Relaxed structures: P63/mmc Zr3Al3C5(0001) on Pmmn RuB2(001)

8 cells of Zr3Al3C5(0001) on 6 of RuB2(001), with [1-100] along [100]; the film is strained by +4.2% and −1.2% in the plane and −0.7% along its normal. The learned potential PET-MAD placed the film on the substrate, for up to three pairs of terminations. DFT then relaxed up to 6 Å on each side of the interface, with the rest of the substrate held and the rest of the film rigid, and the same atoms of each slab alone.

The interface (24 Al, 72 B, 40 C, 36 Ru and 24 Zr atoms), relaxed in r2SCAN+rVV10:
196
Lattice="5.7218 0 0 0 13.9347 0 0 0 38.4" pbc="T T F"
Ru 1.43 2.322 7.035
Ru 4.291 2.322 7.035
Ru 1.43 6.967 7.035
Ru 4.291 6.967 7.035
Ru 1.43 11.612 7.035
Ru 4.291 11.612 7.035
B 2.859 0.849 7.705
B 5.72 0.849 7.705
B 0 3.797 7.703
B 2.861 3.797 7.703
B 2.859 5.494 7.705
B 5.72 5.494 7.705
B 0 8.442 7.703
B 2.861 8.442 7.703
B 2.859 10.139 7.705
B 5.72 10.139 7.705
B 0 13.087 7.703
B 2.861 13.087 7.703
B 1.43 1.388 8.86
B 4.291 1.388 8.86
B 1.43 3.258 8.86
B 4.291 3.258 8.86
B 1.43 6.033 8.86
B 4.291 6.033 8.86
B 1.43 7.903 8.86
B 4.291 7.903 8.86
B 1.43 10.678 8.86
B 4.291 10.678 8.86
B 1.43 12.548 8.86
B 4.291 12.548 8.86
Ru 0 0 9.743
Ru 2.861 0 9.743
Ru 0 4.645 9.743
Ru 2.861 4.645 9.743
Ru 0 9.29 9.743
Ru 2.861 9.29 9.743
Ru 1.43 2.324 10.923
Ru 4.291 2.324 10.923
Ru 1.43 6.968 10.923
Ru 4.291 6.968 10.923
Ru 1.43 11.613 10.923
Ru 4.291 11.613 10.923
B 0 0.907 11.777
B 2.861 0.907 11.777
B 0 3.738 11.777
B 2.861 3.738 11.777
B 0 5.552 11.777
B 2.861 5.552 11.777
B 0 8.383 11.777
B 2.861 8.383 11.777
B 0 10.197 11.777
B 2.861 10.197 11.777
B 0 13.028 11.777
B 2.861 13.028 11.777
B 1.43 1.415 12.889
B 4.291 1.415 12.889
B 1.43 3.229 12.889
B 4.291 3.229 12.889
B 1.43 6.06 12.889
B 4.291 6.06 12.889
B 1.43 7.874 12.889
B 4.291 7.874 12.889
B 1.43 10.705 12.889
B 4.291 10.705 12.889
B 1.43 12.519 12.889
B 4.291 12.519 12.889
Ru 2.857 -0.001 13.749
Ru 2.857 4.646 13.749
Ru 5.719 4.647 13.746
Ru 2.857 9.29 13.745
Ru 5.713 9.29 13.746
Ru 5.719 13.932 13.746
Ru 4.306 2.323 14.93
Ru 1.438 6.977 14.924
Ru 4.286 6.967 14.934
Ru 1.439 11.603 14.925
Ru 4.287 11.612 14.936
Ru 1.428 2.323 14.952
B 2.872 0.946 15.82
B 5.709 0.904 15.819
B 2.873 3.7 15.821
B 5.709 3.741 15.818
B 2.844 5.55 15.814
B 0.001 5.6 15.797
B 2.852 8.357 15.797
B 5.718 8.37 15.809
B 2.852 10.221 15.798
B 5.72 10.21 15.81
B 0.002 12.979 15.799
B 2.844 13.03 15.815
B 1.376 1.461 16.991
B 4.319 1.49 17.011
B 1.377 3.183 16.991
B 4.319 3.158 17.009
B 4.236 6.1 16.967
B 1.469 6.161 16.991
B 1.415 7.84 16.961
B 4.293 7.799 16.968
B 1.418 10.74 16.962
B 4.289 10.776 16.969
B 1.469 12.418 16.994
B 4.234 12.479 16.969
Ru 2.831 0.054 17.711
Ru 2.83 4.593 17.713
Ru 0 4.735 17.679
Ru 2.902 9.286 17.672
Ru 5.683 9.29 17.725
Ru 5.718 13.844 17.681
Al 1.525 2.335 19.176
Al 4.474 7.419 19.213
Al 4.468 11.192 19.209
Al 1.64 6.031 19.337
Al 1.64 12.587 19.352
Al 4.484 0.777 19.526
Al 4.483 3.906 19.535
Al 1.584 9.316 19.653
C 5.472 5.785 20.032
C 5.469 12.825 20.033
C 2.572 0.612 20.066
C 2.572 4.067 20.068
C 2.629 7.62 20.132
C 5.405 9.31 20.097
C 2.628 11.002 20.148
C 5.48 2.339 20.289
Zr 0.761 0.611 21.633
Zr 0.764 4.069 21.631
Zr 3.612 5.828 21.641
Zr 3.636 9.309 21.633
Zr 3.612 12.786 21.642
Zr 3.593 2.339 21.705
Zr 0.739 7.542 21.686
Zr 0.738 11.074 21.689
C 4.536 0.588 22.916
C 1.673 2.34 22.924
C 4.536 4.093 22.915
C 1.69 5.83 22.905
C 4.546 7.55 22.905
C 1.671 9.307 22.91
C 4.545 11.065 22.907
C 1.69 12.787 22.907
Zr 2.635 0.593 24.289
Zr 5.498 2.341 24.297
Zr 2.636 4.087 24.289
Zr 5.495 5.817 24.288
Zr 2.638 7.569 24.29
Zr 5.501 9.307 24.292
Zr 2.639 11.046 24.292
Zr 5.495 12.798 24.288
C 0.738 0.598 25.677
C 3.599 2.34 25.677
C 0.738 4.082 25.677
C 3.599 5.824 25.677
C 0.738 7.566 25.677
C 3.599 9.307 25.677
C 0.738 11.049 25.677
C 3.599 12.791 25.677
Zr 4.536 0.598 26.916
Zr 1.675 2.34 26.916
Zr 4.536 4.082 26.916
Zr 1.675 5.824 26.916
Zr 4.536 7.565 26.916
Zr 1.675 9.307 26.916
Zr 4.536 11.049 26.916
Zr 1.675 12.791 26.916
C 2.651 0.6 28.342
C 5.512 2.342 28.342
C 2.651 4.084 28.342
C 5.512 5.825 28.342
C 2.651 7.567 28.342
C 5.512 9.309 28.342
C 2.651 11.051 28.342
C 5.512 12.793 28.342
Al 0.741 0.601 29.207
Al 3.602 2.343 29.207
Al 0.741 4.085 29.207
Al 3.602 5.827 29.207
Al 0.741 7.569 29.207
Al 3.602 9.31 29.207
Al 0.741 11.052 29.207
Al 3.602 12.794 29.207
C 0.725 0.597 31.174
C 3.585 2.339 31.174
C 0.725 4.081 31.174
C 3.585 5.823 31.174
C 0.725 7.565 31.174
C 3.585 9.306 31.174
C 0.725 11.048 31.174
C 3.585 12.79 31.174
Al 2.675 0.599 31.355
Al 5.535 2.341 31.355
Al 2.675 4.082 31.355
Al 5.535 5.824 31.355
Al 2.675 7.566 31.355
Al 5.535 9.308 31.355
Al 2.675 11.05 31.355
Al 5.535 12.792 31.355

The strained slab of P63/mmc Zr3Al3C5(0001) alone (24 Al, 40 C and 24 Zr atoms), relaxed in r2SCAN+rVV10:
88
Lattice="5.7218 0 0 0 13.9347 0 0 0 25.6" pbc="T T F"
Al 4.469 0.598 6.856
Al 1.608 2.339 6.856
Al 4.469 4.081 6.856
Al 1.609 5.823 6.856
Al 4.469 7.564 6.856
Al 1.608 9.307 6.856
Al 4.47 11.048 6.856
Al 1.608 12.79 6.856
C 2.54 0.597 7.332
C 5.401 2.339 7.332
C 2.539 4.081 7.332
C 5.401 5.823 7.332
C 2.539 7.565 7.331
C 5.4 9.306 7.332
C 2.54 11.049 7.332
C 5.4 12.79 7.332
Zr 0.696 0.597 9.083
Zr 3.557 2.339 9.083
Zr 0.696 4.081 9.083
Zr 3.557 5.822 9.083
Zr 0.696 7.565 9.083
Zr 3.557 9.306 9.083
Zr 0.696 11.048 9.083
Zr 3.557 12.79 9.083
C 4.489 0.597 10.267
C 1.628 2.339 10.267
C 4.489 4.081 10.267
C 1.628 5.823 10.267
C 4.489 7.564 10.267
C 1.628 9.306 10.267
C 4.489 11.048 10.267
C 1.628 12.79 10.267
Zr 2.579 0.597 11.664
Zr 5.44 2.339 11.664
Zr 2.579 4.081 11.664
Zr 5.44 5.823 11.664
Zr 2.579 7.564 11.664
Zr 5.44 9.306 11.664
Zr 2.579 11.048 11.664
Zr 5.44 12.79 11.664
C 0.68 0.597 13.044
C 3.541 2.339 13.044
C 0.68 4.081 13.044
C 3.541 5.822 13.044
C 0.68 7.564 13.044
C 3.541 9.306 13.044
C 0.68 11.048 13.044
C 3.541 12.79 13.044
Zr 4.478 0.597 14.284
Zr 1.617 2.339 14.284
Zr 4.478 4.08 14.284
Zr 1.617 5.822 14.284
Zr 4.478 7.564 14.284
Zr 1.617 9.306 14.284
Zr 4.478 11.048 14.284
Zr 1.617 12.79 14.284
C 2.593 0.599 15.71
C 5.454 2.34 15.71
C 2.593 4.082 15.71
C 5.454 5.824 15.71
C 2.593 7.566 15.71
C 5.454 9.308 15.71
C 2.593 11.05 15.71
C 5.454 12.791 15.71
Al 0.683 0.6 16.575
Al 3.544 2.342 16.575
Al 0.683 4.084 16.575
Al 3.544 5.826 16.575
Al 0.683 7.567 16.575
Al 3.544 9.309 16.575
Al 0.683 11.051 16.575
Al 3.544 12.793 16.575
C 0.667 0.596 18.541
C 3.527 2.338 18.541
C 0.667 4.08 18.541
C 3.527 5.822 18.541
C 0.667 7.563 18.541
C 3.527 9.305 18.541
C 0.667 11.047 18.541
C 3.527 12.789 18.541
Al 2.617 0.598 18.723
Al 5.477 2.339 18.723
Al 2.617 4.081 18.723
Al 5.477 5.823 18.723
Al 2.617 7.565 18.723
Al 5.477 9.307 18.723
Al 2.617 11.049 18.723
Al 5.477 12.79 18.723

The interface (24 Al, 72 B, 40 C, 36 Ru and 24 Zr atoms), relaxed in r2SCAN+rVV10:
196
Lattice="5.7218 0 0 0 13.9347 0 0 0 38.4" pbc="T T F"
Ru 1.43 2.322 7.014
Ru 4.291 2.322 7.014
Ru 1.43 6.967 7.014
Ru 4.291 6.967 7.014
Ru 1.43 11.612 7.014
Ru 4.291 11.612 7.014
B 2.859 0.849 7.684
B 5.72 0.849 7.684
B 0 3.797 7.683
B 2.861 3.797 7.683
B 2.859 5.494 7.684
B 5.72 5.494 7.684
B 0 8.442 7.683
B 2.861 8.442 7.683
B 2.859 10.139 7.684
B 5.72 10.139 7.684
B 0 13.087 7.683
B 2.861 13.087 7.683
B 1.43 1.388 8.839
B 4.291 1.388 8.839
B 1.43 3.258 8.839
B 4.291 3.258 8.839
B 1.43 6.033 8.839
B 4.291 6.033 8.839
B 1.43 7.903 8.839
B 4.291 7.903 8.839
B 1.43 10.678 8.839
B 4.291 10.678 8.839
B 1.43 12.548 8.839
B 4.291 12.548 8.839
Ru 0 0 9.723
Ru 2.861 0 9.723
Ru 0 4.645 9.723
Ru 2.861 4.645 9.723
Ru 0 9.29 9.723
Ru 2.861 9.29 9.723
Ru 1.43 2.324 10.903
Ru 4.291 2.324 10.903
Ru 1.43 6.968 10.903
Ru 4.291 6.968 10.903
Ru 1.43 11.613 10.903
Ru 4.291 11.613 10.903
B 0 0.907 11.757
B 2.861 0.907 11.757
B 0 3.738 11.757
B 2.861 3.738 11.757
B 0 5.552 11.757
B 2.861 5.552 11.757
B 0 8.383 11.757
B 2.861 8.383 11.757
B 0 10.197 11.757
B 2.861 10.197 11.757
B 0 13.028 11.757
B 2.861 13.028 11.757
B 1.43 1.415 12.869
B 4.291 1.415 12.869
B 1.43 3.229 12.869
B 4.291 3.229 12.869
B 1.43 6.06 12.869
B 4.291 6.06 12.869
B 1.43 7.874 12.869
B 4.291 7.874 12.869
B 1.43 10.705 12.869
B 4.291 10.705 12.869
B 1.43 12.519 12.869
B 4.291 12.519 12.869
Ru 0 0.002 13.723
Ru 2.858 0 13.712
Ru 0 4.644 13.726
Ru 2.858 4.645 13.713
Ru 2.859 9.29 13.741
Ru 5.72 9.29 13.723
Ru 1.423 2.325 14.889
Ru 4.296 2.324 14.872
Ru 1.423 6.957 14.936
Ru 4.281 6.965 14.942
Ru 1.425 11.627 14.93
Ru 4.281 11.618 14.937
B 2.866 0.915 15.751
B 5.707 0.923 15.768
B 2.864 3.732 15.754
B 5.706 3.723 15.775
B 2.846 5.544 15.806
B 5.715 5.556 15.835
B 2.842 8.369 15.848
B 5.715 8.382 15.808
B 2.842 10.214 15.842
B 5.717 10.202 15.804
B 2.846 13.038 15.801
B 5.719 13.026 15.825
B 1.402 1.455 16.877
B 4.295 1.474 16.871
B 1.402 3.187 16.883
B 4.288 3.174 16.872
B 4.268 12.508 16.947
B 1.431 6.096 16.98
B 4.268 6.077 16.956
B 1.418 7.819 16.965
B 4.267 7.823 16.965
B 1.42 10.767 16.956
B 4.266 10.763 16.959
B 1.438 12.483 16.978
Ru 5.704 0.042 17.718
Ru 2.852 0.11 17.699
Ru 2.846 4.538 17.707
Ru 5.697 4.595 17.733
Ru 5.688 9.301 17.744
Ru 2.817 9.297 17.799
Al 1.664 2.35 19.197
Al 4.512 11.206 19.247
Al 4.512 7.433 19.258
Al 1.662 6.065 19.411
Al 1.667 12.6 19.466
C 2.608 0.579 19.731
C 5.53 2.374 19.746
C 2.608 4.136 19.736
C 5.498 5.806 19.726
C 2.666 7.694 19.743
C 2.667 10.955 19.746
C 5.491 12.842 19.725
C 5.465 9.325 19.759
Al 4.555 0.652 19.966
Al 4.553 4.083 19.994
Al 1.681 9.325 20.095
Al 2.588 0.622 21.71
Al 5.644 2.364 21.742
Al 2.579 4.102 21.714
Al 5.593 5.903 21.696
Al 2.766 7.549 21.715
Al 5.408 9.329 21.736
Al 2.768 11.099 21.718
Al 5.582 12.755 21.695
C 4.604 0.62 22.365
C 4.601 4.106 22.369
C 1.72 9.326 22.396
C 1.755 5.857 22.504
C 4.615 7.58 22.541
C 4.615 11.076 22.545
C 1.755 12.799 22.494
C 1.757 2.361 22.553
Zr 0.769 0.615 24.001
Zr 3.621 2.362 23.974
Zr 0.769 4.109 24.004
Zr 3.63 5.854 23.986
Zr 0.768 7.587 23.981
Zr 3.624 9.328 24.007
Zr 0.767 11.07 23.981
Zr 3.629 12.802 23.987
C 2.689 0.62 25.242
C 5.55 2.361 25.242
C 2.689 4.103 25.242
C 5.55 5.845 25.242
C 2.689 7.587 25.242
C 5.55 9.329 25.242
C 2.689 11.071 25.242
C 5.55 12.812 25.242
Zr 4.602 0.618 26.619
Zr 1.741 2.36 26.619
Zr 4.602 4.102 26.619
Zr 1.741 5.844 26.619
Zr 4.602 7.586 26.619
Zr 1.741 9.327 26.619
Zr 4.602 11.069 26.619
Zr 1.741 12.811 26.619
C 0.791 0.617 28.012
C 3.651 2.359 28.012
C 0.791 4.101 28.012
C 3.651 5.843 28.012
C 0.791 7.585 28.012
C 3.651 9.326 28.012
C 0.791 11.068 28.012
C 3.651 12.81 28.012
Zr 2.718 0.618 29.2
Zr 5.579 2.36 29.2
Zr 2.718 4.102 29.2
Zr 5.579 5.843 29.2
Zr 2.718 7.585 29.2
Zr 5.579 9.327 29.2
Zr 2.718 11.069 29.2
Zr 5.579 12.811 29.2
C 4.569 0.618 30.988
C 1.708 2.36 30.988
C 4.569 4.102 30.988
C 1.708 5.844 30.988
C 4.569 7.586 30.988
C 1.708 9.327 30.988
C 4.569 11.069 30.988
C 1.708 12.811 30.988
Al 0.782 0.618 31.4
Al 3.643 2.36 31.4
Al 0.782 4.102 31.4
Al 3.643 5.844 31.4
Al 0.782 7.586 31.4
Al 3.643 9.327 31.4
Al 0.782 11.069 31.4
Al 3.643 12.811 31.4

The strained slab of P63/mmc Zr3Al3C5(0001) alone (24 Al, 40 C and 24 Zr atoms), relaxed in r2SCAN+rVV10:
88
Lattice="5.7218 0 0 0 13.9347 0 0 0 25.6" pbc="T T F"
Al 4.588 0.631 6.859
Al 1.726 2.373 6.859
Al 4.586 4.115 6.859
Al 1.726 5.857 6.859
Al 4.587 7.599 6.859
Al 1.726 9.341 6.859
Al 4.588 11.082 6.859
Al 1.728 12.824 6.859
C 2.631 0.631 7.036
C 5.491 2.373 7.036
C 2.63 4.115 7.036
C 5.491 5.856 7.036
C 2.63 7.598 7.036
C 5.492 9.34 7.036
C 2.632 11.082 7.036
C 5.493 12.824 7.036
Al 2.656 0.631 9.004
Al 5.516 2.373 9.004
Al 2.655 4.115 9.004
Al 5.516 5.857 9.004
Al 2.655 7.599 9.004
Al 5.516 9.341 9.004
Al 2.656 11.082 9.004
Al 5.517 12.824 9.004
C 4.559 0.631 9.875
C 1.698 2.373 9.875
C 4.559 4.115 9.875
C 1.698 5.857 9.875
C 4.559 7.599 9.875
C 1.698 9.34 9.875
C 4.559 11.082 9.875
C 1.698 12.824 9.875
Zr 0.719 0.631 11.294
Zr 3.58 2.373 11.294
Zr 0.719 4.115 11.294
Zr 3.58 5.857 11.294
Zr 0.719 7.598 11.294
Zr 3.58 9.34 11.294
Zr 0.719 11.082 11.294
Zr 3.58 12.824 11.294
C 2.643 0.631 12.592
C 5.504 2.373 12.592
C 2.643 4.115 12.592
C 5.504 5.857 12.592
C 2.643 7.599 12.592
C 5.504 9.341 12.592
C 2.643 11.082 12.592
C 5.504 12.824 12.592
Zr 4.556 0.63 13.968
Zr 1.695 2.372 13.968
Zr 4.556 4.114 13.968
Zr 1.695 5.855 13.968
Zr 4.556 7.597 13.968
Zr 1.695 9.339 13.968
Zr 4.556 11.081 13.968
Zr 1.695 12.823 13.968
C 0.745 0.629 15.362
C 3.605 2.371 15.362
C 0.745 4.113 15.362
C 3.605 5.854 15.362
C 0.745 7.596 15.362
C 3.605 9.338 15.362
C 0.745 11.08 15.362
C 3.605 12.822 15.362
Zr 2.672 0.63 16.549
Zr 5.532 2.372 16.549
Zr 2.672 4.113 16.549
Zr 5.532 5.855 16.549
Zr 2.672 7.597 16.549
Zr 5.532 9.339 16.549
Zr 2.672 11.081 16.549
Zr 5.532 12.822 16.549
C 4.523 0.63 18.338
C 1.663 2.372 18.338
C 4.523 4.114 18.338
C 1.663 5.855 18.338
C 4.523 7.597 18.338
C 1.663 9.339 18.338
C 4.523 11.081 18.338
C 1.663 12.823 18.338
Al 0.736 0.63 18.749
Al 3.597 2.372 18.749
Al 0.736 4.114 18.749
Al 3.597 5.856 18.749
Al 0.736 7.597 18.749
Al 3.597 9.339 18.749
Al 0.736 11.081 18.749
Al 3.597 12.823 18.749
